Relaxed structures from a DFT study of Te on Mo's site in free-standing monolayer 2H-MoTe2

They can include metastable forms and reference structures, such as a clean host or a free molecule. Learned potentials proposed many of the starting structures, and made any amorphous part.

A slab (Mo35Te73, charge -2), relaxed in HSE06:
108
Lattice="21.0747 0 0 -10.5374 18.2512 0 0 0 20" pbc="T T F"
Te 7.033 2.015 8.224
Te 10.544 2.026 8.212
Te 14.055 2.013 8.223
Te 0.007 2.247 8.168
Te 5.266 5.076 8.223
Te 8.785 5.067 8.219
Te 12.304 5.066 8.219
Te 15.824 5.076 8.223
Te -1.757 5.176 8.16
Te 1.772 5.176 8.161
Te -3.509 8.139 8.205
Te 0.006 8.15 8.22
Te 3.521 8.139 8.205
Te 7.031 8.111 8.212
Te 10.544 8.115 8.219
Te 14.057 8.111 8.212
Te -5.239 11.136 8.205
Te 5.251 11.136 8.205
Te -1.741 11.157 8.202
Te 1.753 11.157 8.203
Te 8.776 11.158 8.223
Te 12.312 11.158 8.223
Te -6.93 14.134 8.16
Te 6.942 14.133 8.16
Te -3.472 14.175 8.22
Te 0.006 14.183 8.203
Te 3.484 14.174 8.22
Te -8.585 17.127 8.169
Te 8.597 17.126 8.168
Te -5.165 17.191 8.161
Te -1.724 17.224 8.205
Te 1.736 17.224 8.205
Te 5.177 17.189 8.16
Te 3.503 2.017 8.253
Te 17.586 2.017 8.255
Te 10.544 14.215 8.254
Te 0.004 0 10
Mo 5.288 3.048 10
Mo 8.795 3.034 10
Mo 12.295 3.034 10
Mo 15.799 3.048 10
Mo -1.791 3.257 10
Mo 1.806 3.255 10
Mo -3.492 6.137 10
Mo 0.007 6.126 10
Mo 3.507 6.138 10
Mo 7.03 6.092 10
Mo 10.545 6.083 10
Mo 14.06 6.091 10
Mo -5.26 9.126 10
Mo 5.272 9.126 10
Mo 8.779 9.123 10
Mo 12.31 9.123 10
Mo -1.759 9.154 10
Mo 1.771 9.153 10
Mo -3.485 12.144 10
Mo 3.497 12.144 10
Mo 6.976 12.149 10
Mo -6.964 12.151 10
Mo 0.006 12.166 10
Mo 10.544 12.152 10
Mo -8.609 15.065 10
Mo 8.621 15.064 10
Mo -5.225 15.187 10
Mo -1.721 15.201 10
Mo 1.732 15.2 10
Mo 5.237 15.186 10
Mo -6.811 18.181 10
Mo -3.464 18.211 10
Mo 0.006 18.247 10
Mo 3.477 18.21 10
Mo 6.823 18.177 10
Te 3.503 2.017 11.747
Te 17.586 2.017 11.745
Te 10.544 14.215 11.746
Te 7.033 2.015 11.777
Te 10.544 2.025 11.788
Te 14.055 2.013 11.777
Te 0.007 2.247 11.832
Te 5.266 5.076 11.777
Te 8.785 5.067 11.781
Te 12.304 5.066 11.781
Te 15.824 5.076 11.777
Te -1.757 5.176 11.84
Te 1.772 5.176 11.839
Te -3.509 8.139 11.795
Te 0.006 8.15 11.78
Te 3.521 8.139 11.795
Te 7.031 8.111 11.788
Te 10.544 8.115 11.781
Te 14.057 8.111 11.788
Te -5.239 11.136 11.795
Te 5.251 11.136 11.795
Te -1.741 11.158 11.798
Te 1.753 11.157 11.797
Te 8.776 11.158 11.777
Te 12.312 11.158 11.777
Te -6.93 14.134 11.84
Te 6.942 14.133 11.84
Te -3.472 14.175 11.78
Te 0.006 14.183 11.797
Te 3.484 14.174 11.78
Te -8.586 17.128 11.831
Te 8.597 17.126 11.832
Te -5.165 17.191 11.839
Te -1.724 17.224 11.795
Te 1.736 17.224 11.795
Te 5.177 17.189 11.84

A slab (Mo35Te73, charge +2, net moment 2 μB), relaxed in HSE06:
108
Lattice="21.0747 0 0 -10.5374 18.2512 0 0 0 20" pbc="T T F"
Te -0.09 2.371 8.122
Te 6.952 14.138 8.15
Te -8.527 16.986 8.12
Te 5.182 17.2 8.15
Te 3.535 2.039 8.196
Te 7.038 2.031 8.212
Te 10.533 2.033 8.204
Te 14.031 2.024 8.218
Te 17.54 2.04 8.238
Te 1.776 5.142 8.193
Te 5.278 5.077 8.212
Te 8.783 5.069 8.207
Te 12.285 5.069 8.211
Te 15.788 5.088 8.213
Te -1.796 5.212 8.159
Te -3.525 8.145 8.201
Te 0.006 8.145 8.217
Te 3.521 8.128 8.204
Te 7.028 8.103 8.204
Te 10.533 8.103 8.21
Te 14.043 8.106 8.204
Te -5.245 11.125 8.201
Te 5.259 11.132 8.205
Te 8.77 11.137 8.218
Te 12.302 11.127 8.212
Te -1.745 11.159 8.205
Te 1.757 11.159 8.202
Te -6.921 14.088 8.159
Te -3.479 14.182 8.217
Te 0.006 14.191 8.202
Te 3.5 14.187 8.229
Te 10.538 14.167 8.237
Te -5.194 17.217 8.192
Te -1.737 17.235 8.204
Te 1.734 17.238 8.205
Te 8.666 17.17 8.386
Mo 10.533 0.01 10.001
Te 0.747 0.428 9.999
Mo 5.272 3.042 10.001
Mo 8.785 3.044 10.001
Mo 12.278 3.039 10.001
Mo 1.803 3.145 10
Mo 15.781 3.061 10.001
Mo -1.829 3.261 10.001
Mo -3.526 6.136 10.001
Mo -0.011 6.109 10.001
Mo 3.522 6.109 10.001
Mo 7.03 6.084 10.001
Mo 10.532 6.079 10.001
Mo 14.039 6.091 10.001
Mo -1.763 9.141 10.001
Mo 1.769 9.143 10.001
Mo 5.276 9.115 10.001
Mo 8.772 9.111 10.001
Mo 12.296 9.111 10.001
Mo 15.799 9.12 10.001
Mo -6.986 12.128 10.001
Mo 3.511 12.144 10.001
Mo 10.543 12.134 10.001
Mo -3.502 12.152 10.001
Mo 0.007 12.17 10.001
Mo 6.993 12.163 10.001
Mo -8.629 15.034 10.001
Mo 8.652 15.038 10.002
Mo -5.251 15.186 10.001
Mo -1.734 15.21 10.001
Mo 1.736 15.217 10.001
Mo 5.284 15.217 10.001
Mo -6.91 18.238 10
Mo -3.484 18.245 10.001
Mo 3.494 18.225 10.001
Mo 6.813 18.22 10.002
Te 8.664 17.168 11.62
Te 3.534 2.039 11.805
Te 7.037 2.031 11.789
Te 10.532 2.033 11.798
Te 14.031 2.025 11.785
Te 17.54 2.04 11.765
Te 1.776 5.142 11.809
Te 5.278 5.077 11.789
Te 8.783 5.069 11.795
Te 12.285 5.069 11.792
Te 15.788 5.088 11.79
Te -1.796 5.212 11.843
Te -3.525 8.145 11.801
Te 0.006 8.145 11.785
Te 3.521 8.128 11.798
Te 7.028 8.103 11.798
Te 10.534 8.103 11.791
Te 14.043 8.106 11.797
Te -5.245 11.125 11.801
Te 5.259 11.132 11.797
Te 8.77 11.137 11.784
Te 12.302 11.127 11.789
Te -1.745 11.159 11.796
Te 1.757 11.159 11.8
Te -6.921 14.088 11.843
Te -3.479 14.182 11.785
Te 0.006 14.191 11.8
Te 3.5 14.187 11.773
Te 10.538 14.167 11.765
Te -5.195 17.217 11.809
Te -1.737 17.235 11.798
Te 1.734 17.238 11.797
Te -0.09 2.37 11.879
Te 6.951 14.137 11.853
Te -8.528 16.986 11.88
Te 5.182 17.2 11.853

A slab (Mo35Te73, charge -1, net moment 1 μB), relaxed in HSE06:
108
Lattice="21.0747 0 0 -10.5374 18.2512 0 0 0 20" pbc="T T F"
Te 8.569 17.12 8.149
Te 3.517 2.028 8.24
Te 7.039 2.028 8.22
Te 10.542 2.033 8.21
Te 14.048 2.02 8.22
Te 17.572 2.02 8.247
Te 0.01 2.223 8.196
Te 5.273 5.085 8.219
Te 8.789 5.076 8.214
Te 12.302 5.073 8.217
Te 15.817 5.08 8.222
Te -1.765 5.166 8.16
Te 1.773 5.161 8.173
Te -3.515 8.138 8.204
Te 0 8.141 8.221
Te 3.516 8.136 8.203
Te 7.029 8.115 8.211
Te 10.543 8.12 8.217
Te 14.053 8.115 8.209
Te -5.251 11.142 8.206
Te 5.245 11.136 8.206
Te -1.752 11.158 8.203
Te 1.744 11.156 8.203
Te 8.772 11.158 8.22
Te 12.305 11.161 8.22
Te -6.946 14.144 8.157
Te 6.936 14.134 8.165
Te -3.487 14.184 8.22
Te -0.006 14.186 8.203
Te 3.473 14.175 8.217
Te 10.536 14.212 8.249
Te -8.574 17.132 8.165
Te -5.176 17.207 8.171
Te -1.733 17.232 8.203
Te 1.727 17.229 8.205
Te 5.166 17.192 8.164
Mo 10.533 0.003 10
Mo 8.794 3.047 10
Mo 12.291 3.041 10
Mo 5.284 3.054 10
Mo 15.794 3.051 10
Mo -1.801 3.239 10
Mo 1.81 3.211 10
Mo -3.496 6.135 10
Mo 0.006 6.109 10
Mo 3.511 6.131 10
Mo 7.033 6.093 10
Mo 10.543 6.089 10
Mo 14.055 6.097 10
Mo -5.266 9.129 10
Mo -1.766 9.149 10
Mo 1.765 9.147 10
Mo 5.266 9.123 10
Mo 8.777 9.127 10
Mo 12.307 9.128 10
Mo 3.489 12.146 10
Mo 6.976 12.149 10
Mo -6.979 12.164 10
Mo -3.498 12.152 10
Mo -0.005 12.167 10
Mo 10.537 12.153 10
Mo -8.626 15.068 10
Mo 8.624 15.073 10
Mo -5.244 15.203 10
Mo -1.735 15.21 10
Mo 1.724 15.204 10
Mo 5.225 15.186 10
Mo -6.84 18.212 10
Mo -3.473 18.229 10
Mo 3.468 18.219 10
Mo 6.821 18.187 10
Te 10.496 18.168 10.001
Te 3.517 2.028 11.759
Te 7.039 2.028 11.779
Te 10.542 2.033 11.789
Te 14.048 2.02 11.779
Te 17.572 2.02 11.752
Te 0.01 2.224 11.804
Te 5.273 5.085 11.78
Te 8.789 5.076 11.785
Te 12.302 5.073 11.783
Te 15.817 5.08 11.778
Te -1.765 5.167 11.839
Te 1.774 5.162 11.826
Te -3.515 8.138 11.795
Te 0 8.141 11.778
Te 3.516 8.136 11.796
Te 7.029 8.116 11.788
Te 10.543 8.121 11.782
Te 14.053 8.115 11.79
Te -5.251 11.142 11.793
Te 5.245 11.136 11.793
Te -1.752 11.158 11.796
Te 1.744 11.156 11.796
Te 8.772 11.158 11.78
Te 12.305 11.161 11.779
Te -6.946 14.144 11.843
Te 6.935 14.133 11.834
Te -3.487 14.184 11.779
Te -0.006 14.186 11.796
Te 3.473 14.175 11.782
Te 10.536 14.212 11.75
Te -8.573 17.132 11.834
Te -5.176 17.207 11.828
Te -1.733 17.232 11.796
Te 1.727 17.229 11.794
Te 5.166 17.192 11.835
Te 8.568 17.12 11.851

A slab (Mo35Te73, charge +2, net moment 2 μB), relaxed in rev-vdW-DF2:
108
Lattice="21.2289 0 0 -10.6145 18.3848 0 0 0 20" pbc="T T F"
Te -0.104 2.444 8.026
Te -8.55 17.073 8.027
Te 7.1 2.047 8.223
Te 10.616 2.048 8.239
Te 3.566 2.059 8.166
Te 5.323 5.125 8.223
Te 8.849 5.109 8.234
Te 12.374 5.104 8.245
Te 15.899 5.116 8.244
Te 1.798 5.212 8.184
Te -1.818 5.262 8.17
Te -3.552 8.208 8.228
Te 0.009 8.223 8.234
Te 3.555 8.202 8.231
Te 7.081 8.17 8.239
Te 10.607 8.164 8.244
Te 14.143 8.166 8.232
Te -5.282 11.205 8.227
Te -1.75 11.246 8.233
Te 12.381 11.211 8.245
Te 1.781 11.253 8.242
Te -6.967 14.18 8.17
Te -3.489 14.281 8.235
Te 0.021 14.301 8.241
Te 7.023 14.271 8.229
Te -5.201 17.336 8.183
Te 5.256 17.331 8.229
Te -1.734 17.362 8.231
Te 14.135 2.035 8.259
Te 17.657 2.033 8.264
Te 5.309 11.23 8.255
Te 8.83 11.224 8.259
Te 3.544 14.303 8.288
Te 10.59 14.275 8.264
Te 1.766 17.367 8.255
Te 8.824 17.351 8.584
Te 0.747 0.432 9.856
Mo 5.306 3.064 10.017
Mo 8.847 3.069 10.049
Mo 1.798 3.172 9.975
Mo -1.858 3.266 10.011
Mo 7.081 6.127 10.049
Mo -3.553 6.178 10.044
Mo -0.008 6.159 10.025
Mo 3.551 6.154 10.036
Mo -1.775 9.212 10.048
Mo -7.04 12.22 10.044
Mo -3.525 12.241 10.048
Mo -8.716 15.142 10.011
Mo -5.286 15.299 10.025
Mo -6.967 18.357 9.975
Mo -3.51 18.383 10.036
Mo 10.614 0.014 10.062
Mo 12.369 3.063 10.063
Mo 15.902 3.075 10.061
Mo 10.606 6.124 10.056
Mo 14.141 6.138 10.054
Mo 1.785 9.211 10.052
Mo 5.319 9.186 10.062
Mo 8.838 9.181 10.063
Mo 12.386 9.177 10.054
Mo 15.912 9.187 10.051
Mo 3.543 12.239 10.073
Mo 10.614 12.235 10.061
Mo 0.01 12.262 10.06
Mo 7.059 12.26 10.078
Mo 8.743 15.16 10.117
Mo -1.744 15.325 10.052
Mo 1.756 15.333 10.073
Mo 5.334 15.336 10.101
Mo 3.532 18.367 10.078
Mo 6.886 18.376 10.117
Te 3.524 2.035 11.803
Te 7.069 2.047 11.846
Te 1.778 5.149 11.844
Te 5.307 5.098 11.847
Te 0.007 8.197 11.85
Te -3.513 14.292 11.849
Te -5.266 17.35 11.845
Te 10.602 2.053 11.878
Te 14.136 2.051 11.874
Te 17.682 2.087 11.861
Te -0.105 2.317 11.862
Te 8.841 5.105 11.87
Te 12.375 5.111 11.871
Te 15.907 5.13 11.861
Te -1.797 5.232 11.882
Te -3.548 8.2 11.87
Te 3.545 8.176 11.869
Te 7.079 8.155 11.878
Te 10.614 8.162 11.871
Te 14.147 8.168 11.875
Te -5.287 11.213 11.87
Te -1.76 11.24 11.871
Te 1.768 11.236 11.882
Te 5.303 11.213 11.889
Te 8.845 11.217 11.875
Te 12.396 11.212 11.861
Te -6.982 14.213 11.882
Te 0 14.298 11.883
Te 3.523 14.29 11.877
Te 10.649 14.27 11.862
Te -8.66 17.137 11.862
Te 8.67 17.262 11.876
Te -1.762 17.366 11.869
Te 1.747 17.37 11.888
Te 7.013 14.238 11.973
Te 5.222 17.34 11.974

A slab (Mo35Te73, charge +1, net moment 1 μB), relaxed in rev-vdW-DF2:
108
Lattice="21.2289 0 0 -10.6145 18.3848 0 0 0 20" pbc="T T F"
Te -0.1 2.394 8.075
Te -8.591 17.101 8.074
Te 3.535 2.041 8.202
Te 7.081 2.044 8.193
Te 10.61 2.047 8.19
Te 14.135 2.043 8.2
Te 17.668 2.064 8.203
Te 5.31 5.111 8.193
Te 8.843 5.106 8.191
Te 12.373 5.107 8.19
Te 15.901 5.122 8.196
Te -1.81 5.246 8.166
Te 1.787 5.193 8.169
Te -3.55 8.207 8.179
Te 0.005 8.215 8.193
Te 3.546 8.193 8.188
Te 7.077 8.165 8.19
Te 10.609 8.162 8.19
Te 14.146 8.167 8.19
Te -5.283 11.207 8.179
Te -1.756 11.243 8.189
Te 1.773 11.246 8.185
Te 5.299 11.224 8.184
Te 8.836 11.22 8.2
Te 12.386 11.21 8.196
Te -6.976 14.195 8.165
Te -3.498 14.282 8.193
Te 0.012 14.297 8.185
Te 3.532 14.296 8.207
Te 7.026 14.255 8.154
Te 10.621 14.269 8.203
Te -5.223 17.336 8.169
Te 5.244 17.342 8.154
Te -1.746 17.359 8.188
Te 1.755 17.362 8.184
Te 8.783 17.328 8.37
Mo 10.617 0.004 10.004
Mo 17.539 0 10.007
Te 0.765 0.442 9.997
Mo 5.307 3.064 10.003
Mo 8.843 3.065 10.004
Mo 12.369 3.069 10.004
Mo 15.904 3.077 10.004
Mo -1.855 3.244 10.003
Mo 1.77 3.194 10.001
Mo 7.076 6.126 10.004
Mo 10.607 6.124 10.004
Mo 14.137 6.134 10.004
Mo -3.565 6.193 10.004
Mo 0.002 6.174 10.003
Mo 3.549 6.158 10.004
Mo -1.778 9.209 10.004
Mo 1.779 9.215 10.004
Mo 5.312 9.193 10.004
Mo 8.842 9.178 10.004
Mo 12.38 9.177 10.004
Mo 15.92 9.191 10.004
Mo -7.034 12.201 10.004
Mo -3.528 12.241 10.004
Mo 3.539 12.242 10.005
Mo 7.047 12.244 10.005
Mo 10.616 12.236 10.004
Mo 0.01 12.262 10.004
Mo -8.732 15.156 10.002
Mo 8.769 15.19 10.006
Mo -5.267 15.299 10.003
Mo -1.745 15.318 10.004
Mo 1.757 15.329 10.005
Mo 5.316 15.326 10.006
Mo -6.964 18.321 10.001
Mo -3.507 18.38 10.004
Mo 3.512 18.366 10.005
Te 8.776 17.324 11.652
Te 3.533 2.04 11.802
Te 7.08 2.044 11.814
Te 10.609 2.047 11.818
Te 14.135 2.043 11.809
Te 17.668 2.066 11.806
Te 5.31 5.11 11.814
Te 8.843 5.105 11.817
Te 12.373 5.108 11.819
Te 15.902 5.123 11.812
Te -1.809 5.245 11.841
Te 1.787 5.191 11.837
Te -3.55 8.206 11.829
Te 0.004 8.214 11.815
Te 3.546 8.192 11.821
Te 7.077 8.165 11.818
Te 10.61 8.162 11.818
Te 14.146 8.168 11.818
Te -5.283 11.207 11.829
Te -1.757 11.242 11.819
Te 1.772 11.246 11.824
Te 5.299 11.223 11.826
Te 8.837 11.22 11.809
Te 12.387 11.21 11.812
Te -6.977 14.196 11.841
Te -3.499 14.282 11.815
Te 0.011 14.297 11.824
Te 3.531 14.295 11.803
Te 10.623 14.269 11.805
Te -5.226 17.337 11.837
Te -1.747 17.359 11.821
Te 1.754 17.362 11.826
Te -0.1 2.389 11.926
Te 7.026 14.254 11.857
Te -8.596 17.103 11.926
Te 5.243 17.342 11.857

A slab (Mo35Te73, net moment 2 μB), relaxed in rev-vdW-DF2:
108
Lattice="21.2289 0 0 -10.6145 18.3848 0 0 0 20" pbc="T T F"
Te -0.07 2.337 8.056
Te -1.795 5.224 8.142
Te -6.988 14.218 8.141
Te 7.017 14.255 8.149
Te -8.625 17.155 8.057
Te 5.239 17.334 8.149
Te 3.529 2.037 8.19
Te 7.079 2.045 8.193
Te 10.613 2.045 8.19
Te 14.15 2.037 8.193
Te 17.704 2.028 8.228
Te 5.311 5.108 8.193
Te 8.848 5.108 8.186
Te 12.383 5.106 8.192
Te 15.917 5.112 8.192
Te 1.779 5.165 8.191
Te -3.546 8.196 8.185
Te 0.004 8.207 8.187
Te 3.542 8.186 8.179
Te 7.077 8.169 8.19
Te 10.613 8.172 8.192
Te 14.148 8.169 8.185
Te -5.29 11.216 8.185
Te -1.762 11.239 8.181
Te 1.766 11.24 8.185
Te 5.295 11.222 8.183
Te 8.839 11.236 8.193
Te 12.385 11.23 8.193
Te -3.505 14.285 8.188
Te 0.002 14.294 8.184
Te 3.521 14.289 8.198
Te 10.607 14.319 8.23
Te -5.251 17.343 8.191
Te 8.712 17.287 8.199
Te -1.754 17.359 8.18
Te 1.752 17.359 8.184
Mo 10.608 0 10
Te 0.52 0.299 10
Mo 1.785 3.134 10
Mo 5.299 3.06 10
Mo 8.847 3.07 10
Mo 12.381 3.061 10
Mo 15.911 3.072 10
Mo -1.814 3.262 10
Mo 7.082 6.126 10
Mo 10.612 6.127 10
Mo 14.151 6.135 10
Mo -3.544 6.165 10
Mo -0.019 6.17 10
Mo 3.553 6.161 10
Mo -1.772 9.211 10
Mo 1.778 9.205 10
Mo 5.303 9.188 10
Mo 8.841 9.192 10
Mo 12.388 9.188 10
Mo 15.916 9.189 10
Mo -7.047 12.234 10
Mo -3.523 12.244 10
Mo 3.53 12.242 10
Mo 7.045 12.243 10
Mo 10.615 12.244 10
Mo -0.002 12.255 10
Mo -8.694 15.182 10
Mo 8.72 15.223 10.001
Mo -5.282 15.284 10
Mo -1.753 15.323 10
Mo 1.752 15.321 10
Mo 5.295 15.314 10
Mo 6.929 18.327 9.999
Mo -7.005 18.364 10
Mo -3.502 18.381 10
Mo 3.511 18.365 10
Te 3.528 2.037 11.81
Te 7.079 2.045 11.807
Te 10.613 2.045 11.81
Te 14.15 2.037 11.807
Te 17.704 2.028 11.771
Te 5.311 5.108 11.807
Te 8.847 5.108 11.814
Te 12.383 5.106 11.808
Te 15.917 5.112 11.808
Te 1.778 5.165 11.808
Te -3.546 8.195 11.814
Te 0.004 8.207 11.812
Te 3.542 8.186 11.82
Te 7.077 8.169 11.81
Te 10.613 8.172 11.808
Te 14.148 8.169 11.815
Te -5.29 11.216 11.815
Te -1.762 11.239 11.819
Te 1.766 11.24 11.815
Te 5.295 11.222 11.816
Te 8.838 11.236 11.807
Te 12.385 11.23 11.808
Te -3.505 14.285 11.812
Te 0.002 14.294 11.816
Te 3.521 14.289 11.803
Te 10.608 14.319 11.771
Te -5.252 17.343 11.809
Te 8.712 17.287 11.801
Te -1.754 17.359 11.821
Te 1.752 17.359 11.817
Te -0.071 2.338 11.944
Te -1.795 5.224 11.858
Te -6.988 14.218 11.859
Te 7.016 14.254 11.852
Te -8.625 17.155 11.943
Te 5.24 17.334 11.851

A slab (Mo35Te73, charge -1, net moment 1 μB), relaxed in rev-vdW-DF2:
108
Lattice="21.2289 0 0 -10.6145 18.3848 0 0 0 20" pbc="T T F"
Te -0.072 2.339 8.051
Te -8.624 17.155 8.054
Te 3.514 2.029 8.21
Te 7.074 2.041 8.194
Te 10.613 2.041 8.194
Te 14.149 2.035 8.198
Te 17.695 2.035 8.219
Te 5.305 5.106 8.194
Te 8.845 5.106 8.191
Te 12.383 5.105 8.193
Te 15.918 5.112 8.195
Te -1.794 5.215 8.157
Te 1.777 5.173 8.181
Te -3.544 8.197 8.182
Te 0.001 8.208 8.188
Te 3.539 8.188 8.184
Te 7.074 8.171 8.194
Te 10.613 8.171 8.193
Te 14.152 8.17 8.191
Te -5.287 11.216 8.182
Te -1.762 11.239 8.184
Te 1.766 11.242 8.185
Te 5.291 11.226 8.18
Te 8.837 11.236 8.197
Te 12.387 11.229 8.195
Te -6.994 14.222 8.156
Te -3.506 14.281 8.189
Te 0.004 14.293 8.185
Te 3.525 14.292 8.198
Te 7.033 14.263 8.166
Te 10.61 14.307 8.219
Te -5.245 17.337 8.18
Te 5.255 17.344 8.166
Te 8.75 17.308 8.212
Te -1.753 17.356 8.184
Te 1.753 17.354 8.181
Te 0.549 0.318 10
Mo 5.3 3.06 10
Mo 8.842 3.064 10
Mo 12.378 3.064 10.001
Mo 15.913 3.072 10.001
Mo -1.828 3.238 10
Mo 1.76 3.164 10
Mo 7.075 6.125 10
Mo 10.612 6.127 10
Mo 14.149 6.133 10
Mo -3.546 6.178 10
Mo -0.007 6.175 10
Mo 3.547 6.16 10
Mo -5.303 9.194 10
Mo -1.774 9.211 10
Mo 1.773 9.209 10
Mo 5.3 9.194 10
Mo 8.843 9.187 10
Mo 12.387 9.187 10
Mo -7.036 12.224 10
Mo -3.524 12.242 10
Mo 3.528 12.243 10
Mo 7.035 12.234 10
Mo 10.617 12.245 10
Mo -0.001 12.256 10.001
Mo -8.724 15.181 10
Mo 8.76 15.241 10
Mo -5.271 15.292 10
Mo -1.753 15.316 10.001
Mo 1.752 15.319 10.001
Mo 5.293 15.312 10
Mo -6.992 18.327 10
Mo -3.507 18.375 10
Mo -0.002 18.377 10.001
Mo 3.498 18.36 10.001
Mo 6.965 18.351 10.001
Te 3.514 2.029 11.79
Te 7.074 2.041 11.807
Te 10.613 2.041 11.807
Te 14.149 2.035 11.803
Te 17.695 2.036 11.782
Te 5.305 5.106 11.807
Te 8.844 5.106 11.81
Te 12.383 5.105 11.808
Te 15.919 5.112 11.806
Te -1.794 5.215 11.844
Te 1.777 5.173 11.819
Te -3.544 8.197 11.819
Te 0.001 8.208 11.813
Te 3.539 8.188 11.817
Te 7.074 8.171 11.807
Te 10.613 8.171 11.808
Te 14.152 8.17 11.81
Te -5.287 11.216 11.819
Te -1.762 11.239 11.817
Te 1.766 11.242 11.816
Te 5.291 11.226 11.82
Te 8.837 11.236 11.803
Te 12.387 11.229 11.805
Te -6.995 14.223 11.844
Te -3.506 14.281 11.812
Te 0.004 14.293 11.816
Te 3.525 14.292 11.804
Te 7.033 14.263 11.835
Te 10.61 14.307 11.782
Te -5.246 17.337 11.82
Te 5.255 17.344 11.835
Te 8.752 17.309 11.786
Te -1.754 17.356 11.817
Te 1.753 17.354 11.821
Te -0.072 2.339 11.949
Te -8.625 17.155 11.946

A slab (Mo35Te73, charge -2), relaxed in r2SCAN+rVV10:
108
Lattice="21.2375 0 0 -10.6187 18.3922 0 0 0 20" pbc="T T F"
Te 0 2.26 8.149
Te 3.522 2.035 8.235
Te 7.078 2.034 8.215
Te 10.619 2.042 8.206
Te 14.16 2.034 8.215
Te 17.717 2.033 8.238
Te 5.3 5.114 8.214
Te 8.846 5.107 8.21
Te 12.392 5.107 8.21
Te 15.938 5.113 8.215
Te -1.778 5.199 8.162
Te 1.778 5.199 8.162
Te -3.54 8.198 8.199
Te 0 8.208 8.211
Te 3.541 8.198 8.198
Te 7.078 8.176 8.205
Te 10.619 8.178 8.21
Te 14.16 8.175 8.206
Te -5.289 11.228 8.199
Te -1.761 11.245 8.196
Te 1.762 11.245 8.196
Te 5.29 11.228 8.199
Te 8.841 11.246 8.215
Te 12.397 11.246 8.214
Te -7.007 14.254 8.162
Te -3.512 14.29 8.211
Te 0 14.296 8.196
Te 3.512 14.289 8.212
Te 7.006 14.254 8.163
Te 10.619 14.326 8.237
Te -8.665 17.264 8.151
Te -5.23 17.335 8.163
Te 5.229 17.334 8.163
Te 8.662 17.262 8.151
Te -1.749 17.36 8.199
Te 1.75 17.36 8.199
Te -0.002 0.002 10
Mo 5.314 3.069 9.999
Mo 8.854 3.06 9.999
Mo 12.385 3.06 10
Mo 15.924 3.069 10
Mo -1.817 3.249 10
Mo 1.819 3.247 9.999
Mo 7.077 6.138 9.999
Mo 10.619 6.131 9.999
Mo 14.161 6.137 10
Mo -3.527 6.178 9.999
Mo 0 6.165 9.999
Mo 3.527 6.179 9.999
Mo -5.305 9.199 9.999
Mo -1.776 9.222 9.999
Mo 1.777 9.222 9.999
Mo 5.306 9.199 9.999
Mo 8.842 9.195 10
Mo 12.396 9.195 9.999
Mo -7.032 12.249 9.999
Mo -3.521 12.244 9.999
Mo 3.521 12.243 10
Mo 7.032 12.249 10
Mo 0 12.262 9.999
Mo 10.619 12.256 10
Mo -8.716 15.195 10
Mo 8.715 15.194 10.001
Mo -5.281 15.311 9.999
Mo -1.744 15.321 9.999
Mo 1.744 15.32 10
Mo 5.28 15.31 10
Mo -6.9 18.346 10
Mo 6.898 18.343 10.001
Mo -3.506 18.359 9.999
Mo 0 18.388 9.999
Mo 3.506 18.358 10
Te 3.521 2.035 11.764
Te 7.078 2.034 11.784
Te 10.619 2.042 11.793
Te 14.16 2.034 11.785
Te 17.717 2.034 11.763
Te 5.3 5.114 11.784
Te 8.846 5.107 11.789
Te 12.392 5.107 11.789
Te 15.938 5.114 11.785
Te -1.778 5.199 11.837
Te 1.778 5.198 11.836
Te -3.54 8.198 11.8
Te 0 8.208 11.787
Te 3.541 8.198 11.8
Te 7.078 8.176 11.793
Te 10.619 8.178 11.789
Te 14.16 8.176 11.793
Te -5.289 11.228 11.8
Te -1.761 11.245 11.803
Te 1.761 11.245 11.803
Te 5.29 11.227 11.8
Te 8.841 11.246 11.785
Te 12.397 11.246 11.785
Te -7.006 14.254 11.837
Te -3.512 14.29 11.787
Te 0 14.296 11.803
Te 3.511 14.289 11.788
Te 7.006 14.253 11.837
Te 10.619 14.326 11.763
Te -5.23 17.335 11.835
Te 5.228 17.334 11.837
Te -1.75 17.36 11.8
Te 1.749 17.36 11.8
Te 0.001 2.261 11.851
Te -8.663 17.264 11.85
Te 8.662 17.262 11.851
